Relaxed crystal structures

BaLa2(Te3O8)(TeO3)2 (C2/c), relaxed in r2SCAN:
{"group": "C2/c", "cell": {"a": 19.132, "b": 6.056, "c": 13.326, "beta": 107.97}, "sites": [["Ba", "4c", 0.25, 0.25, 0], ["La", "8f", 0.1746, 0.2251, 0.6692], ["Te", "4e", 0, 0.7063, 0.25], ["Te", "8f", 0.0541, 0.2521, 0.03], ["Te", "8f", 0.1423, 0.2455, 0.3397], ["O", "8f", 0.0599, 0.0987, 0.7071], ["O", "8f", 0.0647, 0.4639, 0.587], ["O", "8f", 0.0819, 0.2891, 0.9052], ["O", "8f", 0.1489, 0.1621, 0.1087], ["O", "8f", 0.1683, 0.2405, 0.4857], ["O", "8f", 0.2015, 0.4836, 0.3202], ["O", "8f", 0.2118, 0.0307, 0.3291]]}

La2PtO4 (Cmce), relaxed in r2SCAN:
{"group": "Cmce", "cell": {"a": 13.118, "b": 5.709, "c": 5.706}, "sites": [["La", "8d", 0.3454, 0, 0], ["Pt", "4a", 0, 0, 0], ["O", "8e", 0.25, 0.2427, 0.25], ["O", "8f", 0, 0.1941, 0.6941]]}

LaAlGe2O7 (P21/c), relaxed in r2SCAN:
{"group": "P2_1/c", "cell": {"a": 7.322, "b": 6.57, "c": 12.871, "beta": 117.5}, "sites": [["La", "4e", 0.2381, 0.146, 0.4749], ["Al", "4e", 0.2153, 0.1056, 0.7308], ["Ge", "4e", 0.2062, 0.6557, 0.4482], ["Ge", "4e", 0.3019, 0.5927, 0.7174], ["O", "4e", 0.0029, 0.6661, 0.9112], ["O", "4e", 0.1647, 0.6784, 0.1874], ["O", "4e", 0.1991, 0.0513, 0.8623], ["O", "4e", 0.2273, 0.1123, 0.2759], ["O", "4e", 0.2442, 0.5069, 0.5717], ["O", "4e", 0.4053, 0.6812, 0.9749], ["O", "4e", 0.4312, 0.1239, 0.7019]]}

La8Ga2Ti2O19 (Pm), relaxed in r2SCAN:
{"group": "Pm", "cell": {"a": 11.141, "b": 3.933, "c": 11.288, "beta": 90.16}, "sites": [["La", "1a", 0, 0, 0], ["La", "1a", 0.0433, 0, 0.6577], ["La", "1a", 0.4948, 0, 0.9243], ["La", "1a", 0.5369, 0, 0.2776], ["La", "1b", 0.2816, 0.5, 0.131], ["La", "1b", 0.321, 0.5, 0.5148], ["La", "1b", 0.7726, 0.5, 0.7821], ["La", "1b", 0.8039, 0.5, 0.4324], ["Ga", "1a", 0.0859, 0, 0.3415], ["Ga", "1b", 0.2056, 0.5, 0.845], ["Ti", "1a", 0.5993, 0, 0.5924], ["Ti", "1b", 0.7045, 0.5, 0.0865], ["O", "1a", 0.1405, 0, 0.1951], ["O", "1a", 0.1556, 0, 0.8406], ["O", "1a", 0.1865, 0, 0.4658], ["O", "1a", 0.3999, 0, 0.113], ["O", "1a", 0.4411, 0, 0.5583], ["O", "1a", 0.637, 0, 0.7518], ["O", "1a", 0.6613, 0, 0.0925], ["O", "1a", 0.6822, 0, 0.4478], ["O", "1a", 0.8955, 0, 0.8174], ["O", "1a", 0.9332, 0, 0.3822], ["O", "1b", 0.1173, 0.5, 0.9941], ["O", "1b", 0.1847, 0.5, 0.6765], ["O", "1b", 0.3598, 0.5, 0.9086], ["O", "1b", 0.3992, 0.5, 0.3207], ["O", "1b", 0.6193, 0.5, 0.9433], ["O", "1b", 0.6377, 0.5, 0.5937], ["O", "1b", 0.6674, 0.5, 0.2517], ["O", "1b", 0.8574, 0.5, 0.041], ["O", "1b", 0.9134, 0.5, 0.6138]]}

La8Ga2Ti2O19 (P-1), relaxed in r2SCAN:
{"group": "P-1", "cell": {"a": 7.937, "b": 11.101, "c": 11.842, "alpha": 90.31, "beta": 109.54, "gamma": 89.84}, "sites": [["La", "2i", 0.5182, 0.0961, 0.7849], ["La", "2i", 0.0185, 0.095, 0.7896], ["La", "2i", 0.3353, 0.1285, 0.4267], ["La", "2i", 0.8408, 0.1307, 0.4253], ["La", "2i", 0.5164, 0.4011, 0.2857], ["La", "2i", 0.0243, 0.4225, 0.306], ["La", "2i", 0.3448, 0.3669, 0.9398], ["La", "2i", 0.8372, 0.3727, 0.9257], ["Ga", "2i", 0.2149, 0.189, 0.1293], ["Ga", "2i", 0.6622, 0.188, 0.1274], ["Ti", "2i", 0.2028, 0.3039, 0.6241], ["Ti", "2i", 0.6972, 0.303, 0.6225], ["O", "2i", 0.2181, 0.038, 0.1883], ["O", "2i", 0.7184, 0.036, 0.1845], ["O", "2i", 0.083, 0.2299, 0.9757], ["O", "2i", 0.6405, 0.2289, 0.974], ["O", "2i", 0.223, 0.2905, 0.2558], ["O", "2i", 0.7803, 0.2885, 0.2551], ["O", "2i", 0.436, 0.2409, 0.1235], ["O", "2i", 0.219, 0.4632, 0.6509], ["O", "2i", 0.7037, 0.4562, 0.6753], ["O", "2i", 0.1045, 0.2645, 0.4625], ["O", "2i", 0.6002, 0.2673, 0.4564], ["O", "2i", 0.2589, 0.2241, 0.774], ["O", "2i", 0.7574, 0.2167, 0.7647], ["O", "2i", 0.4319, 0.2571, 0.6202], ["O", "2i", 0.9325, 0.2777, 0.6208], ["O", "2i", 0.0728, 0.9994, 0.3998], ["O", "2i", 0.5773, 0.0067, 0.4009], ["O", "2i", 0.0797, 0.497, 0.8951], ["O", "2i", 0.5658, 0.4905, 0.8962]]}

La2Zn2O5 (C2/c), relaxed in r2SCAN:
{"group": "C2/c", "cell": {"a": 8.784, "b": 7.759, "c": 7.595, "beta": 94.36}, "sites": [["La", "8f", 0.7482, 0.9449, 0.3217], ["Zn", "8f", 0.0284, 0.2491, 0.0109], ["O", "4a", 0, 0, 0], ["O", "4c", 0.25, 0.25, 0], ["O", "4e", 0, 0.3262, 0.25], ["O", "8f", 0.8474, 0.351, 0.8927]]}

La2Zn2O5 (Cc), relaxed in r2SCAN:
{"group": "Cc", "cell": {"a": 8.689, "b": 7.783, "c": 7.596, "beta": 93.66}, "sites": [["La", "4a", 0, 0.0472, 0], ["La", "4a", 0.0081, 0.4397, 0.3558], ["Zn", "4a", 0.2174, 0.2554, 0.6778], ["Zn", "4a", 0.2738, 0.2267, 0.1995], ["O", "4a", 0.1044, 0.338, 0.0655], ["O", "4a", 0.2168, 0.0164, 0.7497], ["O", "4a", 0.2567, 0.3193, 0.4342], ["O", "4a", 0.4017, 0.3559, 0.785], ["O", "4a", 0.4907, 0.2081, 0.1556]]}
